Relaxed surfaces of Si3Ga16Zn5As24 (P2)

Miller indices refer to the conventional cell with roughly a = 8.0 Å, b = 5.6 Å, c = 23.9 Å, beta = 89.7°. A slab's termination, or an adsorbate's site, needn't be the most stable one. Unless it was free, the lattice is the bulk crystal's, which may come from another functional.

A (001) slab (24 As, 16 Ga, 3 Si and 5 Zn atoms), relaxed in r2SCAN with the first 24 atoms held:
48
Lattice="5.643 0 0 0 7.9573 0 0 0 35.8833" pbc="T T F"
Si 5.637 0 12.935
Ga 5.642 3.979 12.935
As 4.241 6.005 12.914
As 4.241 1.952 12.956
As 1.392 0.04 14.867
Zn 2.819 2.002 14.927
As 1.405 3.976 14.946
Ga 2.813 5.991 14.922
Ga 0.015 0.034 16.896
As 4.248 2.065 16.886
Si 5.633 4.016 16.88
As 4.243 5.965 16.923
As 1.354 4.056 18.832
As 1.444 0.033 18.854
Ga 2.79 2.059 18.875
Zn 2.816 6.001 18.9
Ga 0.015 0.057 20.853
As 4.198 2.048 20.881
Ga 5.598 4.047 20.869
As 4.213 6.038 20.871
As 1.382 0.062 22.882
Ga 2.802 2.041 22.894
As 1.389 4.047 22.866
Ga 2.83 6.048 22.88
As 1.34 7.909 6.778
As 1.12 3.958 6.902
Zn 2.431 1.995 7.394
Ga 2.432 5.909 7.481
Ga 0.076 7.934 8.848
As 4.265 1.986 8.94
Si 0.021 3.933 8.965
As 4.297 5.903 9.019
Ga 2.827 1.955 10.943
As 1.408 3.975 10.936
Zn 2.81 5.97 10.949
As 1.37 7.927 10.982
Zn 0 0.061 24.883
As 4.207 2.034 24.89
Ga 5.598 4.046 24.859
As 4.201 6.052 24.9
As 1.456 0.064 26.837
As 1.43 4.042 26.842
Ga 2.875 2.051 26.974
Ga 2.871 6.034 26.984
Ga 5.309 0.065 28.43
Ga 5.276 4.042 28.451
As 4.105 2.048 29.116
As 4.109 6.037 29.121

A (001) slab (24 As, 16 Ga, 3 Si and 5 Zn atoms), relaxed in r2SCAN with the first 24 atoms held:
48
Lattice="5.643 0 0 0 7.9573 0 0 0 35.8533" pbc="T T F"
Zn 2.816 1.956 12.96
As 1.354 3.902 13.028
Ga 2.79 5.898 12.984
As 1.444 7.924 13.005
As 4.243 1.992 14.936
Si 5.633 3.941 14.98
As 4.248 5.892 14.974
Ga 0.015 7.923 14.963
Ga 2.813 1.966 16.938
As 1.405 3.981 16.913
Zn 2.819 5.955 16.932
As 1.392 7.918 16.992
Si 5.637 0 18.924
As 4.241 1.952 18.946
Ga 5.642 3.979 18.924
As 4.241 6.005 18.903
As 1.392 0.04 20.857
Zn 2.819 2.002 20.916
As 1.405 3.976 20.936
Ga 2.813 5.991 20.911
Ga 0.015 0.034 22.886
As 4.248 2.065 22.875
Si 5.633 4.016 22.869
As 4.243 5.965 22.913
As 4.098 1.945 6.746
As 4.106 5.894 6.757
Ga 5.253 3.915 7.45
Zn 5.284 7.904 7.382
Ga 2.863 5.92 8.847
Ga 2.893 1.916 8.863
As 1.423 7.9 8.995
As 1.44 3.915 9.054
As 4.198 1.92 10.977
Ga 5.592 3.913 11.007
As 4.185 5.917 10.964
Ga 0.018 7.906 11
Ga 2.783 2.055 24.846
As 1.336 4.05 24.834
As 1.423 0.03 24.861
Zn 2.812 5.997 24.882
As 4.208 2.04 26.849
As 4.244 6.028 26.841
Ga 0.034 0.056 26.92
Ga 5.63 4.032 26.943
Ga 2.406 2.033 28.442
Ga 2.448 6.033 28.415
As 1.214 0.047 29.092
As 1.235 4.04 29.067

A (113) slab (72 As, 48 Ga, 9 Si and 15 Zn atoms), relaxed in r2SCAN with the first 48 atoms held:
144
Lattice="9.7551 0 0 0.1467 27.5609 0 0 0 24.0027" pbc="T T F"
As 8.963 1.124 11.035
Ga 6.492 1.156 11.033
As 2.473 3.418 11.011
Ga 9.769 3.448 11.008
Ga 3.284 5.734 11.017
As 5.747 5.701 11.032
Ga 6.562 8.026 11.016
As 9.02 7.978 10.99
Ga 0.057 10.299 11.024
As 2.529 10.277 11.04
Ga 3.368 12.597 10.997
As 5.827 12.567 10.961
Ga 6.63 14.905 10.982
As 9.054 14.896 11.002
Ga 0.107 17.197 11.03
As 2.553 17.219 10.996
Zn 3.355 19.513 11.02
As 5.791 19.522 10.991
Ga 6.596 21.824 11.018
As 9.062 21.845 11.009
As 2.576 24.142 10.996
Ga 0.136 24.16 10.989
Ga 3.382 26.457 10.994
As 5.813 26.438 11.069
As 2.387 0.03 13.014
Si 9.749 0.035 13.018
Zn 3.265 2.291 13.01
As 5.691 2.357 13.015
Si 6.532 4.589 13.009
As 8.932 4.612 13.012
Zn 0.04 6.885 13.013
As 2.468 6.907 13.012
Si 3.32 9.147 12.995
As 5.714 9.188 13.011
As 8.985 11.416 13.009
Zn 6.568 11.471 13.005
Ga 0.075 13.723 13.006
As 2.544 13.767 12.987
Ga 3.346 16.081 12.999
As 5.8 16.054 12.991
Ga 6.624 18.383 12.987
As 9.069 18.375 13.012
Ga 0.126 20.669 13.001
As 2.561 20.685 12.995
Ga 3.356 22.999 13.042
As 5.804 23.001 13.001
Zn 6.642 25.267 13.015
As 9.075 25.36 12.99
As 9.106 14.8 6.64
As 8.978 1.122 6.728
As 5.762 5.687 6.707
As 2.547 10.21 6.688
As 9.229 21.759 6.725
As 2.592 17.033 6.797
As 2.688 24.102 6.789
As 5.975 26.298 6.759
As 2.642 3.218 6.945
As 9.166 7.775 6.946
As 5.941 12.362 6.943
As 5.724 19.614 7.016
Ga 6.699 0.881 7.435
Ga 0.249 16.873 7.413
Zn 6.96 21.664 7.385
Ga 0.372 23.864 7.448
Ga 0.25 3.124 7.486
Ga 3.519 5.441 7.48
Ga 6.773 7.702 7.484
Ga 0.308 10.001 7.483
Ga 3.536 12.237 7.482
Ga 6.888 14.583 7.461
Ga 3.424 19.163 7.508
Ga 3.682 26.201 7.458
Zn 9.697 0.117 8.875
Zn 6.457 4.707 8.876
Zn 3.231 9.282 8.88
Zn 9.753 13.873 8.86
Ga 6.588 18.408 8.947
Ga 9.823 20.763 8.88
Ga 3.359 23.028 8.901
As 2.405 0.109 9.024
Si 3.293 2.31 9.034
As 8.923 4.644 9.029
Si 0.059 6.851 9.027
As 2.443 6.945 9.042
As 5.7 9.216 9.033
Si 6.604 11.424 9.007
As 8.987 11.519 9.037
As 2.455 13.731 9.016
Ga 3.301 16.041 8.961
As 5.771 16.078 8.999
As 9.045 18.406 9.015
As 5.802 23.002 9.033
Ga 6.614 25.342 8.963
As 9.072 25.356 9.017
As 5.676 2.378 9.05
As 2.513 20.733 9.094
As 2.554 10.282 14.941
As 9.032 21.884 14.943
As 8.959 1.13 14.999
As 2.432 3.461 14.987
As 5.745 5.694 14.975
Ga 3.285 5.771 15.049
As 8.953 8.033 15.021
Ga 3.323 12.637 15.048
As 5.76 12.642 14.964
As 9.037 14.976 14.977
As 2.475 17.242 14.982
As 5.78 19.559 14.999
Ga 6.587 21.887 15.033
As 2.526 24.167 15.047
As 5.8 26.464 14.989
Ga 6.497 1.221 15.057
Ga 9.718 3.463 15.06
Ga 6.467 8.042 15.093
Ga 0.085 10.347 15.054
Ga 6.585 14.941 15.088
Ga 3.317 19.547 15.07
Ga 9.836 24.208 15.063
Ga 3.326 26.479 15.106
Zn 9.775 17.322 15.151
Si 3.47 2.017 16.479
Si 0.213 6.534 16.463
Ga 6.81 11.143 16.533
Ga 0.286 13.459 16.535
Ga 3.566 15.75 16.523
Si 6.869 25.044 16.473
Zn 6.75 4.253 16.602
Zn 3.462 8.787 16.603
Ga 6.822 18.074 16.598
Ga 0.205 20.343 16.585
Zn 3.706 22.799 16.63
Zn 0.393 27.265 16.62
As 2.531 20.734 17.042
As 2.576 0.036 17.238
As 5.66 2.162 17.199
As 9.086 4.536 17.207
As 2.4 6.694 17.181
As 5.784 9.064 17.192
As 9.138 11.322 17.208
As 2.607 13.62 17.192
As 5.871 15.947 17.227
As 6.024 23.027 17.185
As 9.044 25.177 17.207
As 9.082 18.277 17.347
